Relaxed crystal structures

Rb2NaPdF6 (I4/mmm), relaxed in r2SCAN:
{"group": "I4/mmm", "cell": {"a": 5.955, "c": 8.809}, "sites": [["Rb", "4d", 0, 0.5, 0.25], ["Na", "2a", 0, 0, 0], ["Pd", "2b", 0, 0, 0.5], ["F", "4e", 0, 0, 0.2527], ["F", "8h", 0.2669, 0.2669, 0]]}

RbRuF6 (R-3), relaxed in r2SCAN:
{"group": "R-3", "cell": {"a": 7.58, "c": 7.568}, "sites": [["Rb", "3b", 0, 0, 0.5], ["Ru", "3a", 0, 0, 0], ["F", "18f", 0.0584, 0.2219, 0.1455]]}

Rb2AgCuF6 (Fm-3m), relaxed in HSE06:
{"group": "Fm-3m", "cell": {"a": 8.609}, "sites": [["Rb", "8c", 0.25, 0.25, 0.25], ["Ag", "4b", 0.5, 0.5, 0.5], ["Cu", "4a", 0, 0, 0], ["F", "24e", 0.221, 0, 0]]}

Rb2HgPdF6 (Fm-3m), relaxed in r2SCAN:
{"group": "Fm-3m", "cell": {"a": 8.849}, "sites": [["Rb", "8c", 0.25, 0.25, 0.25], ["Hg", "4b", 0.5, 0.5, 0.5], ["Pd", "4a", 0, 0, 0], ["F", "24e", 0.243, 0, 0]]}

Rb2HgPdF6 (P21/c), relaxed in r2SCAN:
{"group": "P2_1/n", "cell": {"a": 6.279, "b": 6.224, "c": 8.799, "beta": 89.92}, "sites": [["Rb", "4e", 0.5012, 0.9887, 0.2505], ["Pd", "2a", 0, 0, 0], ["Hg", "2d", 0, 0, 0.5], ["F", "4e", 0.0385, 0.0017, 0.2434], ["F", "4e", 0.738, 0.223, 0.0202], ["F", "4e", 0.2223, 0.2632, 0.9801]]}

Rb2AgHgF6 (I4/m), relaxed in r2SCAN:
{"group": "I4/m", "cell": {"a": 6.201, "c": 9.251}, "sites": [["Rb", "4d", 0, 0.5, 0.25], ["Ag", "2a", 0, 0, 0], ["Hg", "2b", 0, 0, 0.5], ["F", "4e", 0, 0, 0.2696], ["F", "8h", 0.2852, 0.1831, 0]]}

RbCuHgF6 (F-43m), relaxed in r2SCAN:
{"group": "F-43m", "cell": {"a": 8.324}, "sites": [["Rb", "4c", 0.25, 0.25, 0.25], ["Hg", "4b", 0.5, 0.5, 0.5], ["Cu", "4a", 0, 0, 0], ["F", "24f", 0.2285, 0, 0]]}

RbAgHgF6 (F-43m), relaxed in r2SCAN:
{"group": "F-43m", "cell": {"a": 8.614}, "sites": [["Rb", "4c", 0.25, 0.25, 0.25], ["Hg", "4b", 0.5, 0.5, 0.5], ["Ag", "4a", 0, 0, 0], ["F", "24f", 0.2443, 0, 0]]}

RbCuF4 (I4/mcm), relaxed in r2SCAN:
{"group": "I4/mcm", "cell": {"a": 5.923, "c": 11.707}, "sites": [["Rb", "4a", 0, 0, 0.25], ["Cu", "4d", 0, 0.5, 0], ["F", "16l", 0.1486, 0.6486, 0.1051]]}

RbCuHgF6 (F-43m), relaxed in HSE06:
{"group": "F-43m", "cell": {"a": 8.366}, "sites": [["Rb", "4c", 0.25, 0.25, 0.25], ["Hg", "4b", 0.5, 0.5, 0.5], ["Cu", "4a", 0, 0, 0], ["F", "24f", 0.2266, 0, 0]]}

RbCuHgF6 (Imma), relaxed in r2SCAN:
{"group": "Imma", "cell": {"a": 7.326, "b": 7.499, "c": 10.094}, "sites": [["Rb", "4e", 0, 0.25, 0.5937], ["Hg", "4a", 0, 0, 0], ["Cu", "4c", 0.25, 0.25, 0.25], ["F", "4e", 0, 0.25, 0.8868], ["F", "4e", 0, 0.25, 0.2057], ["F", "16j", 0.2781, 0.0737, 0.1197]]}

RbCuHgF6 (Cccm), relaxed in r2SCAN:
{"group": "Cccm", "cell": {"a": 8.261, "b": 8.333, "c": 8.42}, "sites": [["Rb", "4a", 0, 0, 0.25], ["Cu", "4e", 0.25, 0.25, 0], ["Hg", "4f", 0.25, 0.75, 0], ["F", "8k", 0.25, 0.25, 0.226], ["F", "8l", 0.019, 0.2422, 0], ["F", "8l", 0.2406, 0.0216, 0]]}

Rb2HgNiF6 (Fm-3m), relaxed in r2SCAN:
{"group": "Fm-3m", "cell": {"a": 8.576}, "sites": [["Rb", "8c", 0.25, 0.25, 0.25], ["Hg", "4b", 0.5, 0.5, 0.5], ["Ni", "4a", 0, 0, 0], ["F", "24e", 0.2332, 0, 0]]}

Rb2HgPdF6 (I4/m), relaxed in r2SCAN:
{"group": "I4/m", "cell": {"a": 6.05, "c": 9.799}, "sites": [["Rb", "4d", 0, 0.5, 0.25], ["Pd", "2a", 0, 0, 0], ["Hg", "2b", 0, 0, 0.5], ["F", "4e", 0, 0, 0.2887], ["F", "8h", 0.2903, 0.1508, 0]]}

Rb2HgPdF6 (P4/mbm), relaxed in r2SCAN:
{"group": "P4/mbm", "cell": {"a": 6.144, "c": 8.986}, "sites": [["Rb", "4f", 0, 0.5, 0.2316], ["Pd", "2a", 0, 0, 0], ["Hg", "2b", 0, 0, 0.5], ["F", "4e", 0, 0, 0.2386], ["F", "4g", 0.2514, 0.7514, 0], ["F", "4h", 0.1807, 0.6807, 0.5]]}

Rb2CuFeF6 (Fm-3m), relaxed in r2SCAN:
{"group": "Fm-3m", "cell": {"a": 8.315}, "sites": [["Rb", "8c", 0.25, 0.25, 0.25], ["Cu", "4b", 0.5, 0.5, 0.5], ["Fe", "4a", 0, 0, 0], ["F", "24e", 0.2374, 0, 0]]}

Rb2HgPdF6 (Fm-3m), relaxed in HSE06:
{"group": "Fm-3m", "cell": {"a": 8.899}, "sites": [["Rb", "8c", 0.25, 0.25, 0.25], ["Hg", "4b", 0.5, 0.5, 0.5], ["Pd", "4a", 0, 0, 0], ["F", "24e", 0.2434, 0, 0]]}
